Relaxed structures: P63/mmc LiO(10-10) on Fm-3m MgO(100)

2 cells of LiO(10-10) on 5 of MgO(100), with [1-210] along [011]; the film is strained by −2.2% and −4.6% in the plane and +1.6% along its normal. The learned potential PET-MAD placed the film on the substrate, for up to three pairs of terminations. DFT then relaxed up to 6 Å on each side of the interface, with the rest of the substrate held and the rest of the film rigid, and the same atoms of each slab alone.

The interface (48 Li, 45 Mg and 93 O atoms), relaxed in r2SCAN+rVV10:
186
Lattice="2.9591 0 0 0 14.7953 0 0 0 50.4" pbc="T T F"
Mg 2.956 0 7.588
O 1.477 1.479 7.572
Mg 2.956 2.959 7.588
O 1.477 4.438 7.572
Mg 2.956 5.918 7.588
O 1.477 7.398 7.572
Mg 2.956 8.877 7.588
O 1.477 10.357 7.572
Mg 2.956 11.836 7.588
O 1.477 13.316 7.572
O 2.956 -0.001 9.695
Mg 1.477 1.479 9.676
O 2.956 2.958 9.695
Mg 1.477 4.438 9.676
O 2.956 5.918 9.695
Mg 1.477 7.398 9.676
O 2.956 8.877 9.695
Mg 1.477 10.357 9.676
O 2.956 11.836 9.695
Mg 1.477 13.316 9.676
Mg 2.957 0 11.771
O 1.478 1.479 11.788
Mg 2.957 2.959 11.771
O 1.478 4.438 11.788
Mg 2.957 5.918 11.771
O 1.478 7.397 11.788
Mg 2.957 8.877 11.771
O 1.478 10.356 11.788
Mg 2.957 11.836 11.771
O 1.478 13.315 11.788
O 0 0 13.871
Mg 1.48 1.479 13.871
O 0 2.959 13.871
Mg 1.48 4.439 13.871
O 0 5.918 13.871
Mg 1.48 7.398 13.871
O 0 8.877 13.871
Mg 1.48 10.357 13.871
O 0 11.836 13.871
Mg 1.48 13.316 13.871
Mg 0 0 15.963
O 1.48 1.479 15.963
Mg 0 2.959 15.963
O 1.48 4.439 15.963
Mg 0 5.918 15.963
O 1.48 7.398 15.963
Mg 0 8.877 15.963
O 1.48 10.357 15.963
Mg 0 11.836 15.963
O 1.48 13.316 15.963
O 0 0 18.056
Mg 1.48 1.479 18.056
O 0 2.959 18.056
Mg 1.48 4.439 18.056
O 0 5.918 18.056
Mg 1.48 7.398 18.056
O 0 8.877 18.056
Mg 1.48 10.357 18.056
O 0 11.836 18.056
Mg 1.48 13.316 18.056
O 1.479 1.477 20.159
Mg 2.959 2.958 20.159
O 1.479 4.439 20.155
Mg 2.959 5.92 20.159
O 1.479 7.401 20.159
Mg 2.959 8.88 20.16
O 1.479 10.357 20.153
Mg 2.959 11.836 20.154
O 1.479 13.315 20.153
Mg 2.959 14.793 20.16
O 2.958 11.837 22.25
Mg 1.479 1.47 22.265
O 2.958 2.962 22.256
Mg 1.479 4.439 22.257
O 2.958 5.916 22.256
Mg 1.479 7.408 22.265
O 2.958 8.891 22.263
Mg 1.479 10.36 22.258
Mg 1.479 13.313 22.258
O 2.958 14.783 22.264
O 1.478 1.482 24.332
Mg 2.958 2.971 24.345
Mg 2.958 5.907 24.344
O 1.478 7.396 24.333
Mg 2.958 11.837 24.336
O 1.478 4.439 24.399
Mg 2.958 8.941 24.385
O 1.478 10.386 24.383
O 1.478 13.289 24.383
Mg 2.958 14.733 24.385
Li 1.478 1.178 26.115
Li 1.478 7.704 26.116
O 2.958 0.208 26.666
O 2.958 8.678 26.664
O 2.958 1.721 26.994
O 2.958 7.166 26.997
Li 1.478 10.028 27.587
Li 1.478 13.653 27.589
Li 1.478 2.714 27.961
Li 1.478 6.176 27.965
O 2.957 11.084 28.392
O 2.957 12.599 28.393
Li 2.958 0.756 28.63
Li 2.957 8.132 28.631
O 2.957 3.695 28.69
O 2.957 5.193 28.692
Li 1.478 11.842 29.372
O 1.478 8.921 29.503
O 1.478 14.763 29.504
O 1.478 1.488 29.607
Li 1.478 4.444 29.622
O 1.478 7.402 29.608
Li 2.957 10.024 30.38
Li 2.957 13.662 30.383
Li 2.957 2.586 30.491
Li 2.957 6.303 30.493
Li 1.478 0.719 31.349
Li 1.478 8.171 31.35
O 1.478 11.084 31.256
O 1.478 12.601 31.256
O 1.478 3.684 31.37
O 1.478 5.205 31.371
O 2.957 1.502 32.287
Li 2.958 4.445 32.266
O 2.957 7.388 32.287
O 2.957 8.9 32.287
Li 2.958 11.843 32.266
O 2.957 14.786 32.287
Li 1.478 2.595 33.169
Li 1.478 6.295 33.173
Li 1.478 9.992 33.169
Li 1.478 13.693 33.173
Li 2.957 0.746 34.075
O 2.958 3.689 34.053
O 2.957 5.201 34.054
Li 2.957 8.144 34.075
O 2.958 11.087 34.053
O 2.957 12.598 34.054
O 1.478 1.502 35.014
Li 1.478 4.445 34.992
O 1.477 7.388 35.014
O 1.478 8.9 35.014
Li 1.478 11.843 34.992
O 1.477 14.786 35.014
Li 2.957 2.595 35.895
Li 2.957 6.295 35.899
Li 2.957 9.992 35.895
Li 2.957 13.693 35.899
Li 1.478 0.746 36.802
O 1.479 3.689 36.779
O 1.477 5.201 36.781
Li 1.478 8.144 36.802
O 1.479 11.087 36.779
O 1.477 12.598 36.781
O 2.957 1.502 37.74
Li 2.958 4.445 37.719
O 2.957 7.388 37.74
O 2.957 8.9 37.74
Li 2.958 11.843 37.719
O 2.957 14.786 37.74
Li 1.477 2.574 38.616
Li 1.476 6.318 38.62
Li 1.477 9.971 38.616
Li 1.476 13.715 38.62
O 0.002 3.685 39.488
O 0 5.203 39.491
O 0.002 11.083 39.488
O 0 12.601 39.491
Li 2.958 0.745 39.55
Li 2.958 8.143 39.55
Li 1.481 4.445 40.415
Li 1.481 11.842 40.415
O 1.479 1.502 40.481
O 1.479 7.385 40.479
O 1.479 8.899 40.481
O 1.479 14.783 40.479
Li 2.957 2.547 41.235
Li 2.958 6.342 41.243
Li 2.957 9.945 41.235
Li 2.958 13.739 41.243
O 1.484 3.672 42.199
O 1.485 5.215 42.206
O 1.484 11.07 42.199
O 1.485 12.613 42.206
Li 0.005 4.441 42.985
Li 0.005 11.839 42.985

The strained slab of P63/mmc LiO(10-10) alone (48 Li and 48 O atoms), relaxed in r2SCAN+rVV10:
96
Lattice="2.9591 0 0 0 14.7953 0 0 0 30.24" pbc="T T F"
Li 1.48 0.747 6.637
Li 1.48 8.145 6.637
O 0 1.52 7.42
O 0 7.373 7.421
O 0 8.918 7.42
O 0 14.771 7.421
Li 1.479 2.653 8.413
Li 1.478 6.242 8.415
Li 1.479 10.051 8.412
Li 1.478 13.639 8.414
Li 2.959 0.748 9.216
O 2.958 3.693 9.157
O 2.958 5.201 9.157
Li 2.958 8.146 9.216
O 2.958 11.091 9.157
O 2.958 12.598 9.157
O 1.479 1.51 10.15
Li 1.479 4.447 10.105
O 1.479 8.907 10.15
Li 1.479 11.845 10.105
O 1.479 7.385 10.15
O 1.479 14.783 10.15
Li 2.958 2.613 11.033
Li 2.958 6.283 11.034
Li 2.958 10.011 11.033
Li 2.958 13.681 11.035
Li 1.478 0.749 11.937
O 1.478 3.688 11.908
O 1.478 5.208 11.909
Li 1.478 8.146 11.937
O 1.478 11.085 11.908
O 1.478 12.606 11.909
Li 2.958 4.448 12.85
Li 2.958 11.846 12.85
O 2.957 1.505 12.871
O 2.957 7.391 12.871
O 2.957 8.903 12.871
O 2.957 14.789 12.871
Li 1.477 2.598 13.753
Li 1.478 6.298 13.757
Li 1.477 9.995 13.753
Li 1.478 13.696 13.757
O 2.958 3.692 14.637
O 2.957 5.204 14.638
O 2.958 11.09 14.637
O 2.957 12.602 14.638
Li 2.957 0.749 14.66
Li 2.957 8.147 14.66
O 1.478 1.505 15.598
Li 1.478 4.448 15.577
O 1.477 7.391 15.598
O 1.478 8.903 15.598
Li 1.478 11.846 15.577
O 1.477 14.789 15.598
Li 2.957 2.598 16.48
Li 2.957 6.298 16.484
Li 2.957 9.995 16.48
Li 2.957 13.696 16.484
Li 1.477 0.749 17.386
O 1.479 3.692 17.364
O 1.477 5.204 17.365
Li 1.477 8.147 17.386
O 1.479 11.09 17.364
O 1.477 12.602 17.365
O 2.957 1.505 18.325
Li 2.958 4.448 18.303
O 2.957 7.391 18.324
O 2.957 8.903 18.325
Li 2.958 11.846 18.303
O 2.957 14.789 18.324
Li 1.477 2.577 19.201
Li 1.476 6.321 19.205
Li 1.477 9.974 19.201
Li 1.476 13.718 19.205
Li 2.958 0.749 20.135
O 0.002 3.688 20.072
O 0 5.206 20.075
Li 2.958 8.146 20.135
O 0.002 11.086 20.072
O 0 12.604 20.075
Li 1.481 4.448 21
Li 1.481 11.845 21
O 1.478 1.505 21.066
O 1.478 7.388 21.063
O 1.478 8.903 21.066
O 1.478 14.786 21.063
Li 2.957 2.55 21.819
Li 2.958 6.345 21.827
Li 2.957 9.948 21.819
Li 2.958 13.742 21.827
O 1.484 3.675 22.783
O 1.485 5.218 22.79
O 1.484 11.073 22.783
O 1.485 12.616 22.79
Li 0.005 4.444 23.57
Li 0.005 11.842 23.57
